Relaxed structures from a DFT study of an O vacancy near the interface of Hf0.5Zr0.5O2/SiO2 on Si(001)

They can include metastable forms and reference structures, such as a clean host or a free molecule. Learned potentials proposed many of the starting structures, and made any amorphous part.

A reaction's end (H5Hf17O129Si122Zr16, charge +1), relaxed in r2SCAN:
289
Lattice="10.8885 0 0 0 10.8885 0 1.0861 -0.355 38.0228" pbc="T T T"
O 2.86 2.748 0.119
O 8.325 8.129 0.163
Si 4.035 3.877 0.285
Si 9.459 9.295 0.255
Si 1.601 1.753 0.423
Si 2.01 7.078 0.383
Si 4.111 9.411 0.417
Si 7.207 6.993 0.49
Si 7.51 1.822 0.582
Si 9.186 3.596 0.605
Si 0.243 8.175 1.538
Si 2.834 0.072 1.616
Si 8.485 0.038 1.715
Si 5.674 2.806 1.658
Si 3.031 5.484 1.72
Si 5.64 8.214 1.739
Si 8.314 5.407 1.792
Si 0.108 2.785 1.854
Si 4.275 1.398 2.981
Si 9.789 6.816 2.995
Si 1.534 9.551 3
Si 7.038 9.589 3.049
Si 1.565 4.178 3.074
Si 4.35 6.822 3.128
Si 9.79 1.312 3.194
Si 6.933 4.126 3.16
Si 5.633 0.044 4.387
Si 8.353 2.724 4.441
Si 2.932 2.757 4.381
Si 0.217 5.51 4.441
Si 2.917 8.206 4.386
Si 8.408 8.184 4.372
Si 0.261 -0.034 4.497
Si 5.65 5.485 4.538
Si 1.611 1.389 5.794
Si 6.986 1.379 5.785
Si 4.257 4.097 5.807
Si 9.738 4.108 5.777
Si 1.573 6.862 5.786
Si 7.063 6.853 5.81
Si 9.739 9.514 5.8
Si 4.289 9.558 5.767
Si 8.365 0.011 7.119
Si 0.217 2.744 7.138
Si 5.641 2.743 7.145
Si 2.913 5.486 7.14
Si 5.665 8.206 7.144
Si 2.955 0.032 7.166
Si 8.397 5.464 7.169
Si 0.209 8.174 7.17
Si 4.319 1.391 8.533
Si 9.721 1.374 8.483
Si 1.566 4.128 8.5
Si 7.004 4.095 8.507
Si 4.298 6.822 8.499
Si 9.749 6.82 8.546
Si 1.574 9.541 8.508
Si 7.03 9.561 8.512
Si 11.06 -0.009 9.84
Si 2.958 2.795 9.847
Si 5.696 0.034 9.882
Si 8.352 2.717 9.862
Si 5.651 5.457 9.871
Si 11.102 5.454 9.896
Si 2.953 8.189 9.867
Si 8.37 8.19 9.888
Si 1.567 1.389 11.087
Si 9.69 4.091 11.209
Si 1.59 6.829 11.234
Si 6.991 6.828 11.234
Si 4.355 9.541 11.214
Si 7.032 1.368 11.299
Si 4.32 4.115 11.286
Si 9.71 9.548 11.28
Si 2.967 0.089 12.419
Si 11.07 2.664 12.451
Si 2.969 5.521 12.625
Si 8.341 5.47 12.583
Si 11.113 8.184 12.594
Si 8.333 -0.029 12.713
Si 5.68 2.735 12.671
Si 5.68 8.185 12.652
Si 1.539 4.045 13.738
Si 1.669 9.613 13.772
Si 4.285 1.313 13.945
Si 9.793 1.333 13.946
Si 9.735 6.821 13.942
Si 7.015 4.131 14.039
Si 4.255 6.919 14.077
Si 7.002 9.491 14.171
Si 2.634 2.512 15.087
Si 10.942 5.193 15.088
Si 0.561 0.191 15.193
Si 8.736 2.986 15.193
Si 3.28 8.777 15.247
Si 5.854 5.764 15.341
Si 5.096 10.405 15.263
Si 8.237 7.849 15.465
O 1.573 1.394 15.648
O 9.85 4.096 15.711
O 7.06 6.769 15.796
H 0.84 5.826 16.171
O 3.09 3.303 16.439
O 8.168 2.213 16.523
O 11.2 10.259 16.603
H 5.368 -0.046 16.664
O 2.489 8.654 16.72
O 5.139 5.395 16.766
O 8.914 8.101 16.957
Si 1.28 9.359 17.561
Si 7.872 2.715 18.023
Si 2.601 3.368 17.975
O 6.478 3.533 17.984
O 10.036 5.91 18.005
O 1.075 3.966 18.077
Si 5.314 4.639 18.168
Si 9.782 7.501 18.191
O 11.215 8.248 18.258
O 9.233 3.469 18.534
O 2.661 1.895 18.624
Si 10.513 4.488 18.63
O 3.825 4.198 18.677
O 1.956 10.246 18.743
O 7.514 1.47 18.967
O 5.926 5.562 19.362
Si 2.066 0.745 19.564
O 8.975 7.709 19.626
O 0.572 1.248 19.989
O 6.68 10.086 20.015
O 10.756 4.728 20.216
Si 7.543 0.562 20.278
O 9.122 0.249 20.549
O 2.933 0.568 20.921
Si 6.39 5.176 20.86
Si 10.402 0.995 21.15
O 7.853 4.55 21.14
Si 9.223 7.983 21.203
Hf 6.047 8.796 21.328
O 5.333 4.106 21.521
O 10.447 8.923 21.475
O 7.057 1.271 21.642
O 6.397 6.653 21.57
Zr 9.765 4.484 21.827
O 3.354 5.714 21.75
O 4.204 8.229 21.949
O 10.081 2.394 22.008
O 9.375 6.603 22.108
O 1.633 7.62 22.101
O 7.912 8.584 22.064
O 2.835 3.137 22.247
Si 3.942 4.305 22.287
Si 3.101 7.148 22.414
O 11.008 0.229 22.457
O 5.448 10.267 22.6
Hf 3.127 1.027 22.823
Zr 0.754 9.116 23.047
O 11.313 4.817 23.199
O 2.594 9.933 23.331
Zr 7.62 6.622 23.382
Hf 6.559 0.899 23.517
O 4.871 1.958 23.551
O 1.566 1.783 23.815
O 6.476 4.997 23.892
Hf 10.4 1.586 24.009
O 8.408 1.976 24.044
O 3.873 4.532 23.954
O 8.88 4.889 24.027
O 3.38 7.188 24.092
O 5.92 7.608 24.128
Hf 1.844 3.819 24.227
Zr 4.493 9.195 24.174
O 11.511 7.808 24.657
Zr 10.468 6.006 24.829
H 9.415 10.07 24.834
O 10.315 10.48 24.784
O 8.784 7.465 24.858
O 6.364 10.158 24.887
O 3.777 0.326 25.077
Zr 7.519 3.627 25.109
Hf 5.056 5.928 25.059
O 10.946 3.093 25.316
O 1.435 5.481 25.509
O 6.55 1.713 25.554
Zr 4.509 2.27 25.747
O 2.643 3.005 25.966
O 5.59 4.044 26.067
Hf 2.185 7.347 26.059
O 3.748 8.794 26.093
O 6.72 6.273 26.379
O 3.777 6.067 26.572
Zr 7.041 -0.209 26.694
O 1.32 0.74 26.773
O 9.925 6.072 26.787
Hf 8.326 7.559 26.843
O 1.297 9.145 26.873
Zr 2.989 10.534 26.914
O 8.017 3.791 26.999
Hf 10.417 10.33 26.999
O 9.798 1.393 27.076
Hf 0.922 2.683 27.238
O 4.441 1.154 27.449
O 6.778 8.9 27.59
O 9.93 8.409 27.8
Zr 6.496 4.962 28.003
O 1.916 6.94 28.098
O 7.183 1.145 28.234
O 10.364 3.826 28.279
O 2.206 3.83 28.368
Hf 8.817 2.44 28.458
O 4.865 3.801 28.632
Zr 3.378 5.525 28.58
O 8.082 6.241 28.613
Hf 9.951 5.708 28.87
O 5.238 6.516 28.876
O 2.74 9.755 28.909
Zr 0.854 8.556 29.012
O 10.644 10.428 29.008
Zr 5.529 1.909 29.254
O 0.965 1.869 29.381
Hf 5.794 8.451 29.407
O 7.296 3.49 29.468
O 5.345 10.517 29.638
O 3.706 1.525 30.04
O 10.945 7.005 30.051
Hf 2.355 3.019 30.259
O 9.27 1.888 30.352
O 2.826 5.167 30.442
O 7.366 8.268 30.435
Hf 3.555 10.367 30.586
Zr 10.916 0.547 30.731
O 9.566 4.664 30.79
O 4.439 8.518 30.936
O 0.974 9.36 30.954
O 5.846 2.511 31.324
Zr 7.903 3.25 31.5
O 1.951 0.869 31.714
O 1.041 3.659 31.725
Si 10.585 4.502 32.033
Si 7.707 8.434 32.007
O 3.522 3.421 32.106
O 7.075 4.974 32.13
O 9.176 7.878 32.241
Hf 11.168 7.904 32.229
O 2.405 7.25 32.324
O 9.878 0.106 32.399
O 7.457 9.976 32.398
Si 4.83 2.627 32.599
Zr 2.536 5.21 32.57
O 11.234 5.846 32.629
O 7.806 1.716 32.726
O 6.505 7.616 32.826
O 3.233 9.864 32.771
Si 8.397 0.254 33.04
O 4.26 1.158 33
O 4.731 5.972 33.025
Hf 4.075 7.985 33.029
Si 2.763 0.495 33.099
O 9.753 3.626 33.144
Si 6.382 5.966 33.174
O 5.433 3.36 33.925
O 11.183 8.75 33.994
O 1.931 0.783 34.414
O 2.413 5.255 34.514
O 7.198 5.855 34.575
O 8.239 0.081 34.654
Si 9.981 3.461 34.817
O 3.422 7.655 34.876
O 11.508 2.9 35.13
O 8.78 2.532 35.321
O 9.256 7.494 35.295
O 3.475 2.583 35.392
O 9.645 4.943 35.353
Si 10.74 8.184 35.444
Si 1.955 1.976 35.533
Si 5.105 2.837 35.461
Si 2.443 6.514 35.539
O 6.188 1.606 35.592
Si 8.489 6.087 35.555
Si 7.797 1.274 35.66
O 11.823 7.04 35.802
O 5.437 3.845 36.695
O 10.791 9.272 36.67
O 1.866 1.296 36.994
O 2.873 5.938 36.988
O 7.868 6.025 37.047
O 8.148 0.825 37.154
H 5.845 9.627 37.227
H 10.746 3.649 37.288
O 4.114 7.921 37.954

A reaction's end (H5Hf17O129Si122Zr16, charge +1), relaxed in r2SCAN:
289
Lattice="10.8885 0 0 0 10.8885 0 1.0861 -0.355 38.0228" pbc="T T T"
O 2.873 2.739 0.113
O 8.339 8.123 0.164
Si 4.047 3.866 0.289
Si 9.472 9.29 0.258
Si 1.616 1.739 0.413
Si 2.022 7.069 0.382
Si 4.124 9.401 0.42
Si 7.221 6.987 0.493
Si 7.521 1.813 0.585
Si 9.195 3.587 0.606
Si 0.255 8.166 1.538
Si 2.846 0.062 1.616
Si 8.495 0.03 1.719
Si 5.684 2.795 1.662
Si 3.041 5.474 1.72
Si 5.652 8.205 1.742
Si 0.121 2.772 1.845
Si 8.325 5.398 1.794
Si 4.285 1.388 2.983
Si 9.8 6.807 2.997
Si 1.546 9.542 3.001
Si 1.575 4.165 3.071
Si 4.36 6.812 3.129
Si 7.049 9.58 3.053
Si 9.803 1.304 3.193
Si 6.944 4.117 3.162
Si 5.643 0.035 4.389
Si 2.941 2.747 4.382
Si 8.365 2.714 4.442
Si 0.228 5.499 4.442
Si 2.927 8.196 4.388
Si 8.418 8.174 4.375
Si 5.66 5.476 4.54
Si 0.271 10.845 4.498
Si 1.62 1.379 5.796
Si 6.997 1.37 5.787
Si 4.265 4.088 5.809
Si 9.747 4.099 5.78
Si 7.072 6.844 5.812
Si 1.583 6.851 5.787
Si 4.298 9.549 5.77
Si 9.749 9.505 5.802
Si 8.374 0.002 7.122
Si 0.226 2.734 7.141
Si 5.649 2.734 7.146
Si 2.922 5.476 7.143
Si 5.673 8.196 7.147
Si 2.963 0.022 7.168
Si 8.405 5.454 7.172
Si 0.218 8.164 7.171
Si 4.327 1.383 8.535
Si 9.728 1.365 8.487
Si 1.574 4.119 8.503
Si 7.011 4.086 8.509
Si 4.306 6.813 8.503
Si 9.756 6.812 8.548
Si 1.582 9.532 8.51
Si 7.039 9.551 8.516
Si 11.066 -0.019 9.843
Si 2.966 2.786 9.85
Si 5.703 0.026 9.884
Si 8.357 2.709 9.865
Si 5.658 5.448 9.875
Si 11.108 5.445 9.899
Si 2.96 8.181 9.87
Si 8.378 8.18 9.892
Si 1.572 1.381 11.089
Si 9.694 4.085 11.211
Si 1.595 6.821 11.235
Si 6.998 6.817 11.239
Si 4.362 9.535 11.215
Si 7.037 1.36 11.303
Si 4.327 4.106 11.289
Si 9.716 9.539 11.284
Si 2.974 0.084 12.421
Si 11.071 2.656 12.451
Si 2.973 5.513 12.625
Si 8.347 5.46 12.594
Si 11.118 8.174 12.598
Si 8.338 -0.037 12.715
Si 5.686 2.728 12.677
Si 5.686 8.18 12.652
Si 1.538 4.038 13.735
Si 1.676 9.607 13.771
Si 9.794 1.326 13.949
Si 4.288 1.308 13.951
Si 9.741 6.813 13.953
Si 7.021 4.12 14.053
Si 4.26 6.915 14.073
Si 7.007 9.484 14.175
Si 2.633 2.51 15.087
Si 10.946 5.181 15.096
Si 0.566 0.185 15.189
Si 8.739 2.971 15.211
Si 3.285 8.771 15.247
Si 5.857 5.763 15.339
Si 5.1 10.399 15.266
Si 8.243 7.846 15.474
O 1.577 1.388 15.648
O 9.855 4.084 15.721
O 7.064 6.765 15.799
H 0.848 5.81 16.179
O 3.073 3.323 16.431
O 8.183 2.195 16.545
O 11.199 10.248 16.594
H 5.373 -0.055 16.668
O 2.493 8.648 16.719
O 5.126 5.408 16.76
O 8.911 8.101 16.969
Si 1.281 9.355 17.556
O 6.473 3.542 17.949
Si 7.862 2.716 18.036
Si 2.596 3.376 17.971
O 10.03 5.911 18.011
O 1.069 3.966 18.096
Si 5.31 4.643 18.156
Si 9.784 7.504 18.202
O 11.221 8.243 18.258
O 2.678 1.895 18.599
O 9.221 3.474 18.55
Si 10.504 4.491 18.645
O 3.822 4.206 18.671
O 1.952 10.252 18.732
O 7.47 1.499 19.005
O 5.931 5.559 19.351
Si 2.063 0.757 19.542
O 8.993 7.725 19.642
O 0.57 1.286 19.941
O 6.674 10.078 20.017
O 10.741 4.745 20.229
Si 7.541 0.552 20.29
O 9.133 0.257 20.504
O 2.927 0.576 20.901
Si 6.367 5.177 20.859
Si 10.4 1.033 21.104
O 7.825 4.555 21.165
Si 9.2 7.992 21.227
Hf 6.008 8.783 21.315
O 5.286 4.125 21.504
O 6.351 6.651 21.568
O 10.382 8.959 21.563
O 7.081 1.218 21.685
Zr 9.749 4.482 21.839
O 3.279 5.728 21.775
O 10.047 2.411 21.966
O 4.154 8.227 21.963
O 9.346 6.604 22.116
O 7.862 8.568 22.063
O 2.811 3.137 22.227
O 1.555 7.663 22.184
Si 3.897 4.319 22.271
O 11.058 0.282 22.393
Si 3.022 7.169 22.431
O 5.461 10.231 22.619
Hf 3.096 1.027 22.804
Zr 0.672 9.203 23.136
O 11.301 4.854 23.211
O 2.569 9.944 23.328
Zr 7.595 6.618 23.373
O 4.883 1.917 23.543
Hf 6.594 0.845 23.564
O 1.57 1.809 23.822
O 6.463 4.983 23.887
Hf 10.412 1.529 24.012
O 3.859 4.503 23.952
O 8.87 4.897 24.043
O 8.402 1.981 24.052
O 3.343 7.181 24.11
O 5.887 7.592 24.122
Hf 1.807 3.826 24.228
Zr 4.452 9.184 24.151
O 11.48 7.801 24.707
O 10.508 10.573 24.784
Zr 10.451 6.019 24.853
O 8.737 7.458 24.874
Hf 5.032 5.917 25.04
O 6.249 10.149 24.961
O 3.703 0.347 25.075
Zr 7.527 3.613 25.091
O 10.954 3.112 25.308
O 6.53 1.704 25.558
Zr 4.492 2.29 25.647
O 1.406 5.476 25.553
O 2.656 3.01 25.982
O 5.58 4.03 26.056
Hf 2.172 7.351 26.051
O 3.756 8.801 26.105
O 6.674 6.259 26.369
H 8.424 10.347 26.408
O 3.766 6.06 26.57
O 9.898 6.116 26.842
Hf 8.274 7.53 26.841
O 1.292 9.176 26.845
Hf 10.415 10.424 26.822
Zr 6.508 -0.148 26.867
O 1.356 0.785 26.854
Zr 2.95 10.524 26.901
O 8.013 3.797 26.994
O 9.879 1.487 27.08
Hf 0.905 2.721 27.222
O 4.66 0.999 27.348
O 9.818 8.586 27.635
O 6.746 8.851 27.593
Zr 6.46 4.939 27.97
O 1.908 6.988 28.098
O 7.224 1.17 28.252
O 10.368 3.855 28.296
O 2.207 3.842 28.378
Hf 8.836 2.453 28.452
O 4.857 3.744 28.606
Zr 3.318 5.556 28.566
O 8.016 6.264 28.602
Hf 9.878 5.693 28.906
O 5.212 6.463 28.889
O 2.688 9.772 28.909
Zr 11.653 8.63 28.952
O 10.641 10.475 28.956
Zr 5.578 1.968 29.277
O 0.956 1.907 29.41
Hf 5.829 8.366 29.42
O 7.304 3.521 29.474
O 5.356 10.433 29.487
O 3.745 1.508 29.971
O 10.852 7.065 29.973
Hf 2.377 3.011 30.259
O 9.262 1.904 30.355
O 2.837 5.165 30.445
O 7.402 8.25 30.46
Hf 3.586 10.349 30.535
Zr 10.921 0.546 30.692
O 9.576 4.666 30.816
O 4.469 8.517 30.931
O 0.934 9.366 30.925
O 5.871 2.503 31.331
Zr 7.931 3.254 31.512
O 1.994 0.872 31.666
O 1.071 3.662 31.74
Si 10.613 4.502 32.046
Si 7.723 8.439 32.032
O 3.553 3.419 32.097
O 7.084 4.979 32.133
Hf 11.176 7.927 32.228
O 2.42 7.262 32.315
O 9.189 7.879 32.282
O 9.895 0.112 32.386
O 7.469 9.986 32.403
Si 4.853 2.627 32.608
Zr 2.563 5.218 32.561
O 11.257 5.865 32.598
O 7.825 1.725 32.74
O 3.246 9.866 32.736
O 6.513 7.625 32.844
Si 8.424 0.26 33.039
O 4.287 1.153 32.992
O 4.742 5.977 33.025
Hf 4.085 7.994 33.033
Si 2.785 0.499 33.063
O 9.778 3.632 33.157
Si 6.395 5.97 33.18
O 5.456 3.362 33.929
O 11.204 8.756 33.996
O 1.949 0.795 34.377
O 2.418 5.258 34.506
O 7.214 5.853 34.578
O 8.272 0.083 34.654
Si 10.004 3.462 34.83
O 3.43 7.658 34.874
O 11.529 2.898 35.137
O 8.8 2.534 35.332
O 9.27 7.496 35.296
O 3.497 2.576 35.386
O 9.666 4.946 35.36
Si 10.754 8.186 35.446
Si 1.977 1.967 35.52
Si 5.126 2.831 35.465
Si 2.452 6.513 35.537
O 6.21 1.602 35.589
Si 8.506 6.088 35.558
Si 7.82 1.271 35.661
O 11.835 7.041 35.802
O 5.455 3.838 36.7
O 10.804 9.272 36.673
O 1.893 1.274 36.976
O 2.885 5.933 36.983
O 7.881 6.023 37.049
O 8.162 0.817 37.155
H 5.859 9.616 37.229
H 10.751 3.642 37.288
O 4.128 7.911 37.954

A reaction's end (H5Hf17O129Si122Zr16, charge +1), relaxed in r2SCAN:
289
Lattice="10.8885 0 0 0 10.8885 0 1.0861 -0.355 38.0228" pbc="T T T"
O 2.873 2.749 0.123
O 8.337 8.13 0.165
Si 4.05 3.875 0.29
Si 9.473 9.294 0.262
Si 1.613 1.755 0.431
Si 2.021 7.073 0.395
Si 4.119 9.408 0.42
Si 7.219 6.994 0.49
Si 7.525 1.821 0.582
Si 9.198 3.595 0.607
Si 0.253 8.172 1.545
Si 2.844 0.07 1.619
Si 8.496 0.038 1.719
Si 5.687 2.801 1.659
Si 3.045 5.481 1.727
Si 5.65 8.214 1.74
Si 8.324 5.406 1.792
Si 0.119 2.786 1.86
Si 4.285 1.397 2.983
Si 9.797 6.814 2.999
Si 1.544 9.551 3.004
Si 1.576 4.177 3.079
Si 4.362 6.822 3.132
Si 7.048 9.589 3.051
Si 9.8 1.312 3.198
Si 6.944 4.125 3.16
Si 5.643 0.043 4.389
Si 8.363 2.723 4.443
Si 2.942 2.755 4.384
Si 0.226 5.509 4.445
Si 2.927 8.205 4.389
Si 8.416 8.183 4.375
Si 0.27 -0.035 4.5
Si 5.661 5.484 4.54
Si 1.62 1.388 5.797
Si 6.995 1.379 5.787
Si 4.265 4.097 5.809
Si 9.746 4.107 5.78
Si 1.582 6.862 5.788
Si 7.072 6.852 5.813
Si 9.748 9.514 5.802
Si 4.298 9.558 5.77
Si 8.373 0.011 7.121
Si 0.225 2.743 7.14
Si 5.649 2.743 7.146
Si 2.922 5.486 7.142
Si 5.673 8.204 7.146
Si 2.963 0.031 7.168
Si 8.405 5.463 7.171
Si 0.217 8.173 7.171
Si 4.327 1.391 8.533
Si 9.728 1.373 8.486
Si 1.573 4.128 8.501
Si 7.01 4.095 8.508
Si 4.305 6.821 8.502
Si 9.756 6.82 8.546
Si 1.581 9.541 8.51
Si 7.038 9.56 8.513
Si 11.066 -0.01 9.841
Si 2.965 2.795 9.847
Si 5.703 0.034 9.881
Si 8.357 2.717 9.863
Si 5.658 5.457 9.873
Si 11.108 5.454 9.896
Si 2.959 8.189 9.869
Si 8.377 8.188 9.888
Si 1.573 1.39 11.086
Si 9.693 4.094 11.208
Si 1.593 6.829 11.233
Si 6.998 6.827 11.236
Si 4.362 9.544 11.212
Si 7.036 1.367 11.3
Si 4.326 4.114 11.286
Si 9.714 9.546 11.281
Si 2.974 0.093 12.417
Si 11.07 2.664 12.446
Si 2.971 5.52 12.622
Si 8.348 5.471 12.589
Si 5.687 8.188 12.649
Si 11.116 8.18 12.596
Si 8.336 -0.031 12.712
Si 5.685 2.735 12.672
Si 1.536 4.045 13.731
Si 1.676 9.613 13.764
Si 4.288 1.316 13.948
Si 9.795 1.332 13.942
Si 7.022 4.128 14.042
Si 9.739 6.822 13.954
Si 4.26 6.92 14.067
Si 7.005 9.49 14.174
Si 2.628 2.514 15.081
Si 10.944 5.187 15.093
Si 0.564 0.188 15.182
Si 8.739 2.978 15.199
Si 3.284 8.774 15.239
Si 5.857 5.766 15.331
Si 5.097 10.405 15.263
Si 8.238 7.852 15.477
O 1.574 1.391 15.643
O 9.854 4.088 15.717
O 7.059 6.769 15.799
H 0.847 5.814 16.177
O 3.065 3.325 16.427
O 8.177 2.197 16.527
O 11.196 10.247 16.585
H 5.369 -0.05 16.666
O 5.123 5.395 16.746
O 2.489 8.644 16.708
O 8.902 8.108 16.975
Si 1.279 9.352 17.545
O 6.451 3.515 17.944
Si 7.852 2.706 18.02
Si 2.581 3.378 17.965
O 10.018 5.913 18.002
O 1.053 3.968 18.085
Si 5.299 4.63 18.142
Si 9.78 7.506 18.202
O 11.219 8.242 18.25
O 9.2 3.478 18.541
O 2.655 1.899 18.595
Si 10.488 4.492 18.633
O 3.809 4.208 18.664
O 1.955 10.248 18.718
O 7.482 1.477 18.98
O 5.934 5.548 19.328
Si 2.052 0.751 19.532
O 9.003 7.722 19.649
O 11.444 1.257 19.94
O 6.655 10.075 20.012
O 10.723 4.74 20.218
Si 7.529 0.545 20.277
O 9.115 0.238 20.516
Si 6.343 5.174 20.843
O 2.926 0.571 20.884
Si 10.386 1.013 21.107
O 7.802 4.574 21.187
Si 9.201 7.983 21.237
Hf 5.99 8.789 21.319
O 5.264 4.119 21.481
O 6.308 6.646 21.553
O 10.372 8.954 21.592
O 7.054 1.235 21.655
O 3.263 5.736 21.748
Zr 9.739 4.458 21.83
O 10.038 2.398 21.957
O 4.147 8.228 21.978
O 9.355 6.591 22.122
O 7.844 8.542 22.052
O 2.8 3.133 22.207
Si 3.874 4.324 22.246
O 1.553 7.667 22.197
O 11.043 0.271 22.402
Si 3.019 7.165 22.44
O 5.416 10.249 22.609
Hf 3.123 1.02 22.781
Zr 0.688 9.211 23.148
O 11.295 4.82 23.19
Zr 7.567 6.571 23.331
O 2.586 9.959 23.348
Hf 6.565 0.854 23.531
O 4.863 1.92 23.557
O 1.592 1.779 23.814
O 3.838 4.524 23.92
O 6.443 4.956 23.897
Hf 10.421 1.515 24.019
O 8.406 1.943 24.049
O 8.861 4.861 24.022
O 3.335 7.169 24.115
O 5.877 7.56 24.133
Hf 1.818 3.797 24.217
Zr 4.464 9.175 24.186
O 11.47 7.822 24.718
Zr 10.454 6.022 24.778
O 8.713 7.411 24.824
O 10.556 10.578 24.831
O 6.365 10.108 24.893
Hf 5.001 5.889 25.04
O 3.801 0.286 25.131
Zr 7.511 3.585 25.085
O 10.965 3.066 25.315
O 1.388 5.465 25.514
O 6.542 1.677 25.557
Zr 4.501 2.238 25.739
O 2.654 3.02 25.964
O 5.573 4.011 26.073
Hf 2.143 7.318 26.078
O 3.693 8.762 26.107
O 6.652 6.252 26.39
O 3.746 6.038 26.578
Zr 7.053 -0.236 26.695
O 9.932 6.189 26.782
Hf 8.22 7.452 26.766
O 1.404 0.752 26.883
Hf 10.45 10.397 26.855
O 8.013 3.78 26.977
O 1.218 9.101 26.956
Zr 3.033 10.524 26.952
O 9.893 1.433 27.107
Hf 0.94 2.702 27.228
O 4.453 1.148 27.474
O 6.784 8.872 27.604
Zr 6.476 4.907 28.011
O 1.888 6.906 28.122
O 9.727 8.312 28.094
O 7.22 1.142 28.22
O 10.371 3.886 28.265
Hf 8.839 2.465 28.449
O 2.222 3.819 28.387
Zr 3.38 5.514 28.591
O 8.064 6.17 28.601
O 4.862 3.781 28.672
H 9.224 8.768 28.791
Hf 9.966 5.766 28.87
O 5.239 6.507 28.887
O 2.824 9.691 28.932
O 10.653 10.369 28.994
Zr 0.951 8.585 29.061
Zr 5.551 1.872 29.263
O 0.956 1.884 29.413
Hf 5.804 8.436 29.421
O 7.3 3.472 29.466
O 5.377 10.513 29.662
O 3.717 1.504 30.051
O 10.985 7.043 30.099
O 9.28 1.891 30.341
Hf 2.374 3.013 30.275
O 7.429 8.298 30.401
O 2.835 5.17 30.456
Hf 3.582 10.364 30.627
Zr 10.929 0.543 30.704
O 9.592 4.685 30.79
O 4.486 8.521 30.976
O 1.07 9.382 30.976
O 5.869 2.491 31.331
Zr 7.926 3.245 31.495
O 1.963 0.878 31.728
O 1.066 3.673 31.743
Si 10.605 4.518 32.036
Si 7.741 8.443 31.99
O 3.551 3.424 32.108
O 7.09 4.965 32.123
O 9.215 7.904 32.226
Hf 11.209 7.909 32.236
O 2.435 7.252 32.341
O 9.894 0.092 32.375
O 7.471 9.98 32.393
Si 4.853 2.622 32.604
Zr 2.558 5.208 32.58
O 11.255 5.858 32.647
O 7.839 1.718 32.727
O 6.548 7.609 32.796
O 3.25 9.865 32.794
Si 8.422 0.251 33.034
O 4.271 1.156 33.005
O 4.761 5.98 33.04
Si 2.771 0.499 33.112
O 9.77 3.637 33.143
Hf 4.099 7.985 33.058
Si 6.412 5.967 33.166
O 5.455 3.356 33.928
O 11.209 8.754 34.004
O 1.942 0.783 34.429
O 2.436 5.254 34.524
O 8.267 0.081 34.648
O 7.226 5.86 34.567
Si 10 3.466 34.816
O 3.441 7.653 34.899
O 11.527 2.907 35.131
O 8.801 2.533 35.318
O 9.277 7.499 35.294
O 3.494 2.579 35.396
O 9.665 4.946 35.358
Si 1.971 1.981 35.541
Si 5.125 2.832 35.465
Si 10.761 8.186 35.451
O 6.211 1.602 35.591
Si 8.511 6.092 35.556
Si 2.458 6.51 35.554
Si 7.821 1.272 35.656
O 11.84 7.038 35.809
O 5.456 3.84 36.699
O 10.81 9.273 36.678
O 1.877 1.304 37.002
O 2.881 5.928 37.002
O 7.881 6.03 37.044
O 8.171 0.823 37.15
H 5.849 9.623 37.227
H 10.761 3.647 37.29
O 4.122 7.917 37.96
